Relaxed point defects in Hg2ZnTe3 (Cc)

Each is one defect in a periodic cell, named by the atoms that it adds and removes. Nearby atoms may have rearranged, and its site needn't be the most stable one. Unless it was free, the lattice is the bulk crystal's, which may come from another functional.

One interstitial H atom (HHg16Te24Zn8, charge +1), loosely relaxed in r2SCAN+rVV10:
49
Lattice="-6.4642 -6.7694 7.3476 6.4642 -6.7694 -7.3476 9.1155 -6.7694 7.3536" pbc="T T T"
Hg 9.156 -10.063 -3.654
Hg 5.15 -8.094 -3.725
Te 5.208 -12.547 -0.979
Te 12.869 -12.514 -1.016
Te 1.294 -5.778 -0.981
Te 1.294 -9.902 -0.86
Te 5.32 -7.893 -0.876
Te 9.035 -9.956 -0.841
Hg 7.88 -12.355 -0.002
Hg 3.999 -10.225 -0.019
Zn 7.784 -7.815 0.048
Hg 3.966 -5.6 -0.035
H 0.283 -12.134 1.546
Te 3.863 -14.481 2.712
Te 11.658 -14.496 2.671
Te 0.007 -7.722 2.683
Te 7.754 -7.744 2.69
Te 7.926 -12.374 2.831
Te 3.852 -10.297 2.809
Te 11.632 -10.32 2.813
Te 4 -5.605 2.801
Te 0.014 -3.589 2.801
Te 0.099 -12.346 3.216
Hg 10.403 -16.816 3.632
Hg 6.542 -14.666 3.624
Zn 10.382 -12.445 3.746
Hg 6.533 -10.086 3.651
Hg 2.677 -7.911 3.662
Zn -1.297 -5.676 3.732
Zn 6.453 -5.682 3.691
Zn 2.689 -12.411 3.826
Hg -1.364 -9.875 3.768
Te 2.652 -12.523 6.444
Te 6.627 -14.639 6.477
Te 6.453 -9.981 6.483
Te -5.054 -7.95 6.51
Te 2.737 -7.898 6.497
Te -1.327 -9.937 6.57
Hg 9.148 -19.11 6.65
Hg 5.256 -16.904 7.335
Hg 9.104 -10.254 7.322
Zn 9.063 -14.581 7.398
Hg 5.322 -12.357 7.436
Hg 1.383 -10.199 7.353
Zn 5.204 -7.864 7.383
Zn -2.587 -7.778 7.43
Te 5.333 -12.38 10.247
Te 1.26 -10.305 10.182
Hg 3.947 -14.713 10.986

One interstitial H atom (HHg16Te24Zn8, atomic moments summing to 0.6 μB), loosely relaxed in r2SCAN+rVV10:
49
Lattice="-6.4642 -6.7694 7.3476 6.4642 -6.7694 -7.3476 9.1155 -6.7694 7.3536" pbc="T T T"
Hg 9.123 -10.043 -3.666
Hg 5.147 -8.032 -3.59
Te 5.193 -12.535 -0.993
Te 1.235 -5.731 -1.012
Te 1.297 -9.923 -0.933
Te 9.011 -9.952 -0.847
Te 5.28 -7.907 -0.766
Hg 11.71 -10.192 -0.065
Hg 7.846 -12.361 -0.008
Hg 3.925 -10.243 0.015
Zn 0.018 -7.838 0.003
Zn 7.781 -7.81 0.046
Hg 3.873 -5.583 -0.046
Hg 0.049 -3.368 -0.032
H 0.007 -12.365 1.548
Te 11.704 -14.461 2.623
Te 3.908 -14.498 2.693
Te 0.019 -7.725 2.656
Te 7.809 -7.727 2.682
Te 7.926 -12.364 2.826
Te 3.871 -10.292 2.844
Te 11.675 -10.323 2.768
Te 3.973 -5.588 2.776
Te -0.021 -3.535 2.805
Te 0.148 -12.382 3.417
Hg 10.486 -16.794 3.595
Zn 6.455 -5.663 3.605
Hg 6.58 -14.685 3.657
Zn 10.4 -12.432 3.706
Hg 6.568 -10.044 3.66
Hg -1.288 -9.942 3.714
Hg 2.666 -7.899 3.681
Zn -1.274 -5.669 3.711
Zn 2.743 -12.44 3.811
Te 6.359 -5.764 6.219
Te 2.678 -12.534 6.443
Te 6.654 -14.674 6.497
Te -1.354 -9.95 6.541
Te 6.476 -9.967 6.49
Te -5.028 -7.87 6.467
Te 2.707 -7.916 6.508
Hg 9.032 -19.072 7.111
Hg 1.337 -10.226 7.331
Zn 5.198 -7.839 7.323
Hg 5.327 -12.367 7.388
Zn -2.581 -7.8 7.396
Te 5.367 -12.375 10.208
Te 1.313 -10.301 10.161
Hg 4.021 -14.713 10.994
